Relaxed surfaces of NiRu4Cu3H2 (P3m1)

Miller indices refer to the conventional cell with roughly a = 2.6 Å, c = 17.3 Å. A slab's termination, or an adsorbate's site, needn't be the most stable one. Unless it was free, the lattice is the bulk crystal's, which may come from another functional.

A (0001) slab (3 Cu, 2 H, 1 Ni and 4 Ru atoms), relaxed in r2SCAN with the first 4 atoms held:
10
Lattice="2.6795 0 0 -1.3397 2.3205 0 0 0 30.2519" pbc="T T F"
Ru 0 0 11.832
Ru 0 1.547 13.963
Ru 0 0 16.068
Cu 1.34 0.774 18.225
H 1.34 0.774 6.94
Ni 0 0 7.666
Ru 0 1.547 9.724
Cu 0 1.547 20.197
Cu 1.34 0.774 22.256
H 0 0 22.973

A (10-10) slab (15 Cu, 10 H, 5 Ni and 20 Ru atoms), relaxed in r2SCAN with the first 20 atoms held:
50
Lattice="2.6795 0 0 0 17.1947 0 0 0 26.0226" pbc="T T F"
Ru 0 4.173 11.078
Ru 0 8.409 11.078
H 0 15.383 11.078
Ni 0 17.119 11.078
Ru 1.34 2.077 11.851
Ru 1.34 6.305 11.851
Cu 1.34 12.546 11.851
Cu 0 10.566 12.625
Cu 0 14.573 12.625
H 0 16.746 12.625
Ru 1.34 4.173 13.398
Ru 1.34 8.409 13.398
H 1.34 15.383 13.398
Ni 1.34 17.119 13.398
Ru 0 2.077 14.172
Ru 0 6.305 14.172
Cu 0 12.546 14.172
Cu 1.34 10.566 14.945
Cu 1.34 14.573 14.945
H 1.34 16.746 14.945
H 1.34 15.885 7.654
Cu 1.34 12.761 7.789
H 0 0.823 8.122
Cu 0 10.654 8.241
Cu 0 14.921 8.169
Ni 1.34 17.182 8.661
Ru 1.34 4.175 8.851
Ru 1.34 8.457 8.911
Ru 0 2.065 9.53
Ru 0 6.33 9.51
Cu 0 12.669 9.78
H 1.34 16.717 10.217
Cu 1.34 14.707 10.325
Cu 1.34 10.594 10.403
Ru 0 8.377 15.715
H 0 15.426 15.702
Ni 0 17.124 15.72
Ru 0 4.157 15.768
Cu 1.34 12.614 16.429
Ru 1.34 2.047 16.538
Ru 1.34 6.305 16.545
Cu 0 10.59 17.126
Cu 0 14.738 17.308
H 0 16.707 17.313
Ru 1.34 8.419 17.939
Ru 1.34 4.146 18.111
Ni 1.34 16.966 18.131
H 1.34 15.24 18.295
Ru 0 1.961 18.65
Ru 0 6.299 18.757

A (10-11) slab (15 Cu, 10 H, 5 Ni and 20 Ru atoms), relaxed in r2SCAN with the first 17 atoms held:
50
Lattice="2.6795 0 0 1.3397 17.3506 0 0 0 25.7634" pbc="T T F"
H 1.34 16.078 10.838
Ru 1.34 5.524 10.975
H 2.679 14.624 11.422
Ni 2.679 16.345 11.654
Cu 1.34 11.709 11.809
Ru 1.34 3.205 12.223
Cu 2.679 9.643 12.311
Ru 2.679 1.024 12.709
Ru 1.34 7.403 12.789
Cu 2.679 13.615 12.847
H 2.679 15.768 13.138
Ru 2.679 5.214 13.274
H 1.34 14.314 13.722
Ni 1.34 16.034 13.954
Cu 2.679 11.399 14.109
Ru 2.679 2.894 14.522
Cu 1.34 9.333 14.611
Ru 1.34 3.836 7.657
Cu 1.34 12.414 7.792
Cu 2.679 10.293 7.967
H 1.34 15.512 8.104
Ru 2.679 1.697 8.162
H 1.34 0.319 8.295
Ru 1.34 8.041 8.33
Cu 2.679 14.482 8.468
Ru 2.679 5.865 8.644
Ni 1.34 16.667 9.261
Cu 2.679 12.097 9.767
Ru 2.679 3.519 9.895
Cu 1.34 9.961 10.111
Ru 1.34 1.316 10.416
Ru 2.679 7.707 10.462
Cu 1.34 14.055 10.584
Ru 1.34 0.692 15.048
Ru 2.679 7.059 15.07
Cu 1.34 13.358 15.134
H 1.34 15.376 15.395
Ru 1.34 4.891 15.623
H 2.679 13.997 16.082
Ni 2.679 15.666 16.217
Cu 1.34 11.171 16.366
Cu 2.679 9.045 16.763
Ru 1.34 2.529 16.863
Ru 2.679 0.338 17.205
Ru 1.34 6.79 17.283
Cu 2.679 13.174 17.607
Ru 2.679 4.588 17.814
H 1.34 12.14 17.813
Ni 1.34 15.336 18.213
H 2.679 14.57 18.816

A (02-21) slab (27 Cu, 18 H, 9 Ni and 36 Ru atoms), relaxed in r2SCAN with the first 36 atoms held:
90
Lattice="2.6795 0 0 -1.3397 34.4676 0 0 0 25.5434" pbc="T T F"
Ni 0 17.393 10.761
H 0 15.661 10.878
Ru 1.34 23.811 11.103
H 0 34.28 11.172
Ru 0 8.703 11.347
Cu 0 32.112 11.318
Ru 1.34 19.592 11.388
Ru 0 4.476 11.632
Cu 0 28.114 11.588
Cu 1.34 12.882 11.84
Ni 0 0.237 11.918
H 1.34 32.973 12.035
Ru 1.34 6.655 12.261
H 0 17.125 12.329
Ru 1.34 2.437 12.545
Cu 0 14.957 12.476
Ru 1.34 26.014 12.505
Cu 0 10.959 12.746
Ru 1.34 21.788 12.79
Cu 0 30.194 12.998
Ni 1.34 17.549 13.076
H 1.34 15.817 13.193
Ru 0 23.967 13.418
H 1.34 34.436 13.487
Cu 1.34 32.269 13.633
Ru 1.34 8.859 13.663
Ru 0 19.749 13.703
Ru 1.34 4.632 13.948
Cu 1.34 28.27 13.903
Ni 1.34 0.393 14.234
Cu 0 13.038 14.156
H 0 33.129 14.351
Ru 0 6.811 14.576
H 1.34 17.281 14.645
Cu 1.34 15.113 14.791
Ru 0 26.171 14.82
H 1.34 15.928 7.431
H 0 18.087 7.749
Cu 1.34 12.819 7.773
Cu 0 15 8.009
Ru 1.34 25.697 8.036
Ru 1.34 21.482 8.23
Ni 1.34 17.291 8.346
Cu 0 10.747 8.366
H 0 33.261 8.614
Ru 0 23.672 8.766
H 0 0.919 8.94
Cu 0 30.149 8.904
Ru 0 19.422 9.068
Ru 1.34 8.597 9.18
Cu 1.34 32.327 9.176
Ru 1.34 4.342 9.406
Cu 1.34 28.035 9.372
Ni 1.34 0.139 9.551
Cu 0 12.862 9.765
Ru 0 6.522 9.925
H 1.34 16.932 9.93
Cu 1.34 14.932 10.176
Ru 0 25.867 10.174
Ru 0 2.272 10.253
Ru 0 21.64 10.444
Cu 1.34 10.834 10.525
Cu 1.34 30.091 10.892
Ru 0 2.566 14.905
Cu 1.34 11.108 14.947
Ru 0 21.943 15.152
Cu 1.34 30.421 15.251
Ni 0 17.714 15.391
H 0 16.029 15.488
H 1.34 0.071 15.849
Ru 1.34 24.146 15.779
Ru 0 9 15.917
Cu 0 32.602 16.007
Ru 1.34 19.888 16.065
Cu 0 28.46 16.088
Ru 0 4.794 16.312
Cu 1.34 13.31 16.393
Ni 0 0.44 16.63
Ru 1.34 6.961 16.817
H 1.34 33.186 16.941
Ru 1.34 2.672 17.011
Cu 0 11.335 16.985
H 0 17.421 17.01
Ru 1.34 26.34 17.037
Cu 0 15.461 17.141
Ru 1.34 22.093 17.486
Ni 1.34 17.733 17.81
Ru 0 24.284 17.991
H 1.34 16.025 18.095
Ru 0 19.95 18.176

A (01-11) slab (15 Cu, 10 H, 5 Ni and 20 Ru atoms), relaxed in r2SCAN with the first 19 atoms held:
50
Lattice="2.6795 0 0 -1.3397 17.3506 0 0 0 25.2321" pbc="T T F"
Ni 1.34 0.235 10.644
Ru 0 6.662 10.558
Cu 1.34 10.988 10.754
H 0 15.866 10.877
Ru 0 2.472 11.123
Ru 0 8.954 11.809
Cu 1.34 13.157 12.023
H 1.34 0.072 12.227
Ru 0 4.756 12.376
Cu 0 15.27 12.518
Ni 0 0.546 12.944
Ru 1.34 6.972 12.857
Cu 0 11.299 13.054
H 1.34 16.176 13.176
Ru 1.34 2.782 13.423
Ru 1.34 9.265 14.109
Cu 0 13.468 14.322
H 0 0.383 14.527
Ru 1.34 5.067 14.676
Ru 0 8.344 7.37
H 1.34 15.907 7.423
H 1.34 0.725 7.594
Ru 0 4.151 7.845
Cu 1.34 12.828 7.947
Cu 0 15.017 8.059
Ru 1.34 6.373 8.234
Ni 1.34 17.326 8.245
Cu 0 10.768 8.57
Ru 1.34 2.147 8.82
Ru 1.34 8.65 9.494
H 1.34 17.072 9.847
Cu 0 12.973 9.935
Ru 1.34 4.451 10.038
Cu 1.34 15.075 10.228
Cu 1.34 15.668 14.81
Ni 1.34 0.871 15.25
Ru 0 7.278 15.184
Cu 1.34 11.597 15.236
H 0 16.556 15.487
Ru 0 3.082 15.76
Ru 0 9.562 16.355
Cu 1.34 13.923 16.505
H 1.34 0.679 16.886
Ru 0 5.381 17.026
Cu 0 11.986 17.24
Cu 0 16.092 17.171
Ru 1.34 7.586 17.397
Ni 0 1.066 17.655
Ru 1.34 3.304 17.863
H 1.34 16.736 18.071

A (20-23) slab (27 Cu, 18 H, 9 Ni and 36 Ru atoms), relaxed in r2SCAN with the first 37 atoms held:
90
Lattice="2.6795 0 0 1.3397 35.087 0 0 0 24.9489" pbc="T T F"
Ru 2.679 20.943 10.622
H 1.34 32.391 10.571
Ru 2.679 5.565 10.665
Cu 2.679 13.976 10.79
Cu 2.679 29.456 10.767
Ni 1.34 34.092 10.916
Ru 1.34 18.735 10.964
Cu 1.34 27.362 11.132
H 2.679 16.106 11.221
Ru 2.679 25.095 11.462
H 1.34 14.617 11.708
Ru 2.679 3.169 11.759
Ru 1.34 22.879 11.803
Cu 2.679 11.683 11.904
Cu 1.34 31.29 11.927
Ru 1.34 0.961 12.101
Ni 1.34 16.318 12.053
Cu 1.34 9.589 12.269
H 1.34 33.419 12.358
Ru 2.679 7.321 12.599
H 2.679 31.93 12.846
Ru 1.34 5.105 12.94
Ru 1.34 20.483 12.896
Cu 1.34 28.996 13.041
Cu 1.34 13.516 13.064
Ru 2.679 18.274 13.238
Ni 2.679 33.632 13.19
Cu 2.679 26.902 13.406
H 1.34 15.646 13.495
Ru 1.34 24.634 13.736
Ru 1.34 2.709 14.033
H 2.679 14.156 13.983
Ru 2.679 22.418 14.077
Cu 1.34 11.222 14.178
Cu 2.679 30.829 14.201
Ni 2.679 15.858 14.327
Ru 2.679 0.501 14.375
H 2.679 1.239 6.601
Ru 2.679 4.124 7.27
H 2.679 33.603 7.33
Ru 1.34 1.933 7.544
H 1.34 18.486 7.798
Cu 1.34 32.657 7.846
Cu 1.34 10.547 7.96
Cu 2.679 12.73 7.977
Ru 2.679 8.263 8.197
Ru 1.34 6.076 8.353
Ru 1.34 21.395 8.41
H 2.679 15.853 8.468
Ni 2.679 34.653 8.618
Ru 2.679 19.2 8.722
Cu 1.34 29.918 8.714
Cu 1.34 14.783 8.777
Cu 2.679 27.76 8.976
Ru 1.34 25.515 9.328
Ru 1.34 3.675 9.462
Ru 2.679 23.332 9.498
Cu 2.679 31.766 9.703
Ru 2.679 1.412 9.773
Ni 2.679 16.821 9.772
Cu 1.34 12.134 9.874
H 2.679 33.845 10.01
Cu 2.679 10.034 10.091
Ru 1.34 7.782 10.31
Cu 2.679 9.106 14.458
H 2.679 32.858 14.572
Ru 1.34 6.823 14.858
Ru 2.679 19.999 15.206
H 1.34 31.458 15.168
Ru 2.679 4.63 15.265
Cu 2.679 28.606 15.293
Ru 1.34 17.837 15.421
Ni 1.34 33.122 15.401
Cu 2.679 13.18 15.516
Cu 1.34 26.48 15.557
H 2.679 15.093 15.805
Ru 2.679 24.197 15.9
Cu 2.679 10.765 16.231
Ru 2.679 2.187 16.344
Ru 1.34 21.98 16.273
Ni 1.34 15.549 16.433
H 1.34 13.717 16.483
Ru 2.679 35.07 16.516
Cu 1.34 30.535 16.638
Cu 1.34 8.7 16.654
H 2.679 29.489 16.796
Ru 2.679 6.417 17.047
Ru 1.34 4.181 17.428
Ni 2.679 32.661 17.369
H 1.34 31.859 17.923

A (20-21) slab (27 Cu, 18 H, 9 Ni and 36 Ru atoms), relaxed in r2SCAN with the first 35 atoms held:
90
Lattice="2.6795 0 0 1.3397 34.4676 0 0 0 25.6792" pbc="T T F"
Cu 1.34 12.153 10.786
Ru 2.679 25.233 10.893
Ru 1.34 18.863 11.239
Cu 2.679 10.125 11.424
H 2.679 32.191 11.363
Ru 1.34 23.082 11.523
Ni 2.679 33.924 11.48
Cu 2.679 14.123 11.694
Ru 1.34 3.695 11.766
H 2.679 16.291 11.84
Cu 1.34 29.309 11.944
Ru 1.34 7.921 12.051
Ru 2.679 1.551 12.396
H 1.34 14.879 12.52
Ni 1.34 16.612 12.637
Cu 2.679 27.281 12.582
Ru 2.679 5.77 12.681
Ru 1.34 20.851 12.923
Cu 2.679 31.279 12.852
H 2.679 33.447 12.998
Cu 2.679 11.997 13.101
Ru 1.34 25.077 13.209
Ru 2.679 18.707 13.554
Cu 1.34 9.969 13.74
H 1.34 32.035 13.678
Ru 2.679 22.925 13.839
Ni 1.34 33.767 13.795
Cu 1.34 13.967 14.009
Ru 2.679 3.539 14.081
H 1.34 16.135 14.156
Cu 2.679 29.152 14.259
Ru 2.679 7.765 14.366
Ru 1.34 1.395 14.712
H 2.679 14.723 14.836
Cu 1.34 27.125 14.897
H 2.679 17.752 7.354
Cu 1.34 29.809 7.909
H 1.34 32.933 7.978
Ni 1.34 17.223 8.139
Cu 2.679 27.679 8.215
Ru 1.34 21.222 8.36
Cu 2.679 31.935 8.425
H 1.34 0.562 8.593
Cu 2.679 12.243 8.75
Ru 1.34 25.441 8.732
Ru 2.679 19.089 8.951
Ni 1.34 34.155 9.073
Cu 1.34 10.191 9.234
Ru 2.679 23.285 9.185
Cu 1.34 14.263 9.394
H 1.34 16.182 9.352
Ru 2.679 3.842 9.532
Ru 2.679 8.048 9.876
Cu 2.679 29.575 9.888
Ru 1.34 1.687 10.096
H 2.679 14.994 10.174
Ni 2.679 16.665 10.249
Ru 1.34 5.919 10.358
Cu 1.34 27.461 10.368
Ru 2.679 21.03 10.592
Cu 1.34 31.572 10.563
H 1.34 33.577 10.591
Ru 1.34 5.623 15.031
Ni 2.679 16.44 14.959
Cu 1.34 31.264 15.206
Ru 2.679 20.657 15.28
Cu 1.34 11.916 15.352
H 1.34 33.293 15.357
Ru 2.679 24.862 15.519
Cu 2.679 9.865 15.926
Ru 1.34 18.497 15.907
Ru 1.34 22.736 16.204
Ni 2.679 33.627 16.176
H 2.679 31.996 16.265
Ru 1.34 3.411 16.443
Cu 2.679 13.952 16.397
H 2.679 15.915 16.52
Cu 1.34 28.922 16.467
Ru 1.34 7.65 16.574
Ru 2.679 1.261 16.857
Cu 2.679 26.909 17.096
Ru 2.679 5.493 17.253
Cu 2.679 30.745 17.341
H 1.34 14.383 17.415
Ni 1.34 16.111 17.353
Ru 1.34 20.47 17.62
Ru 1.34 24.725 17.752
Ru 2.679 18.259 18.008
H 1.34 29.962 17.981
Ru 2.679 22.564 18.417

A (10-10) slab (15 Cu, 10 H, 5 Ni and 20 Ru atoms), relaxed in r2SCAN with the first 16 atoms held:
50
Lattice="2.6795 0 0 0 17.1947 0 0 0 25.2491" pbc="T T F"
Ru 1.34 2.077 11.078
Ru 1.34 6.305 11.078
Cu 1.34 12.546 11.078
Cu 0 10.566 11.851
Cu 0 14.573 11.851
H 0 16.746 11.851
Ru 1.34 4.173 12.625
Ru 1.34 8.409 12.625
H 1.34 15.383 12.625
Ni 1.34 17.119 12.625
Ru 0 2.077 13.398
Ru 0 6.305 13.398
Cu 0 12.546 13.398
Cu 1.34 10.566 14.172
Cu 1.34 14.573 14.172
H 1.34 16.746 14.172
H 1.34 15.895 6.909
H 0 0.903 7.301
Cu 0 10.557 7.544
Cu 0 15.1 7.612
Ni 1.34 0.075 7.862
Ru 1.34 4.179 8.053
Ru 1.34 8.422 8.132
Ru 0 6.322 8.728
Ru 0 2.073 8.765
Cu 0 12.661 8.873
H 1.34 16.747 9.407
Cu 1.34 10.609 9.627
Cu 1.34 14.611 9.61
Ru 0 4.183 10.272
Ru 0 8.39 10.292
H 0 15.409 10.322
Ni 0 17.083 10.276
Ru 0 8.383 14.941
Ru 0 4.16 14.984
H 0 15.396 14.979
Ni 0 17.111 14.957
Cu 1.34 12.61 15.622
Ru 1.34 2.052 15.769
Ru 1.34 6.307 15.768
Cu 0 10.557 16.398
Cu 0 14.82 16.647
H 0 16.752 16.558
Ru 1.34 8.401 17.171
Ru 1.34 4.17 17.324
Ni 1.34 17.038 17.38
Cu 0 12.594 17.649
H 1.34 15.39 17.637
Ru 0 2.01 17.891
Ru 0 6.301 17.999

A (10-13) slab (15 Cu, 10 H, 5 Ni and 20 Ru atoms), relaxed in r2SCAN with the first 20 atoms held:
50
Lattice="2.6795 0 0 1.3397 18.5505 0 0 0 25.0324" pbc="T T F"
Cu 2.679 11.186 10.696
Ru 1.34 2.07 11.178
Ru 2.679 4.311 11.251
Cu 1.34 6.601 11.344
Cu 2.679 8.726 11.37
H 2.679 13.2 11.512
H 1.34 11.646 11.717
Ru 1.34 15.831 11.743
Ru 2.679 18.065 11.812
Ni 1.34 13.255 12.369
Cu 1.34 10.315 12.847
Ru 2.679 1.199 13.329
Ru 1.34 3.44 13.402
Cu 2.679 5.73 13.494
Cu 1.34 7.855 13.521
H 1.34 12.329 13.663
H 2.679 10.775 13.868
Ru 2.679 14.96 13.894
Ru 1.34 17.194 13.963
Ni 2.679 12.385 14.52
H 2.679 16.834 6.502
H 1.338 13.549 7.43
Ru 1.339 17.522 7.459
Ru 1.339 1.197 7.563
Ni 1.34 14.903 8.246
Cu 1.339 12.315 8.65
H 2.679 11.191 8.864
Ru 2.68 2.944 8.987
Ru 1.34 5.115 9.233
Cu 2.68 7.371 9.292
Cu 1.34 9.503 9.383
H 1.34 13.818 9.473
Ru 2.679 16.68 9.547
Ru 2.679 0.415 9.645
Ni 2.68 14.23 10.308
Cu 2.68 9.616 14.996
Ru 1.34 0.336 15.529
Ru 2.68 2.57 15.527
Cu 1.34 4.929 15.528
Cu 2.68 7.167 15.595
Ru 1.339 14.077 15.999
Ru 2.679 16.271 16.138
Ni 1.34 11.392 16.397
H 2.677 12.645 16.523
Cu 1.34 8.87 16.914
Cu 1.341 6.331 17.5
Ru 1.34 1.786 17.604
Cu 2.68 4.158 17.59
H 1.35 10.393 17.58
Ru 1.34 18.062 17.562
